Relaxed crystal structures

YZr3Co8In4 (Pm-3m), relaxed in r2SCAN:
{"group": "Pm-3m", "cell": {"a": 6.35}, "sites": [["Y", "1a", 0, 0, 0], ["Zr", "3c", 0, 0.5, 0.5], ["In", "1b", 0.5, 0.5, 0.5], ["In", "3d", 0.5, 0, 0], ["Co", "8g", 0.2565, 0.2565, 0.2565]]}

ScZr7Co16In8 (Fm-3m), relaxed in r2SCAN:
{"group": "Fm-3m", "cell": {"a": 12.587}, "sites": [["Sc", "4a", 0, 0, 0], ["Zr", "4b", 0.5, 0.5, 0.5], ["Zr", "24d", 0, 0.25, 0.25], ["In", "24e", 0.2485, 0, 0], ["In", "8c", 0.25, 0.25, 0.25], ["Co", "32f", 0.1257, 0.1257, 0.1257], ["Co", "32f", 0.3752, 0.3752, 0.3752]]}

Co2ZrTl (Fm-3m), relaxed in r2SCAN:
{"group": "Fm-3m", "cell": {"a": 6.347}, "sites": [["Zr", "4a", 0, 0, 0], ["Tl", "4b", 0.5, 0.5, 0.5], ["Co", "8c", 0.25, 0.25, 0.25]]}

Zr2FeCoSb2 (P-4m2), relaxed in r2SCAN:
{"group": "P-4m2", "cell": {"a": 4.324, "c": 6.125}, "sites": [["Fe", "1a", 0, 0, 0], ["Co", "1c", 0.5, 0.5, 0.5], ["Zr", "2g", 0, 0.5, 0.2621], ["Sb", "2g", 0, 0.5, 0.7577]]}

ScZr7Co16In8 (I4mm), relaxed in r2SCAN:
{"group": "I4mm", "cell": {"a": 9.005, "c": 12.337}, "sites": [["In", "2a", 0, 0, 0], ["Sc", "2a", 0, 0, 0.2447], ["Zr", "2a", 0, 0, 0.4993], ["In", "2a", 0, 0, 0.7489], ["In", "8c", 0.2512, 0.2512, -0.0014], ["In", "4b", 0, 0.5, 0.2492], ["Zr", "4b", 0, 0.5, -0.0014], ["Zr", "8c", 0.252, 0.252, 0.249], ["Co", "8d", 0.2487, 0, 0.1259], ["Co", "8d", 0.2457, 0, 0.3714], ["Co", "8d", 0.2508, 0, 0.6233], ["Co", "8d", 0.2501, 0, 0.8748]]}

ScZr7Co16In8 (R3m), relaxed in r2SCAN:
{"group": "R3m", "cell": {"a": 8.952, "c": 21.743}, "sites": [["Co", "3a", 0, 0, -0.003], ["Sc", "3a", 0, 0, 0.1153], ["In", "3a", 0, 0, 0.2645], ["Co", "3a", 0, 0, 0.3879], ["Zr", "3a", 0, 0, 0.5174], ["Co", "3a", 0, 0, 0.6394], ["In", "3a", 0, 0, 0.7622], ["Co", "3a", 0, 0, 0.8853], ["Zr", "9b", 0.5006, 0.4994, 0.0142], ["Co", "9b", 0.5008, 0.4992, 0.1419], ["In", "9b", 0.4993, 0.5007, 0.2653], ["Co", "9b", 0.5117, 0.4883, 0.3892], ["Zr", "9b", 0.4976, 0.5024, 0.5161], ["Co", "9b", 0.4905, 0.5095, 0.6431], ["In", "9b", 0.5113, 0.4887, 0.765], ["Co", "9b", 0.5005, 0.4995, 0.8885]]}
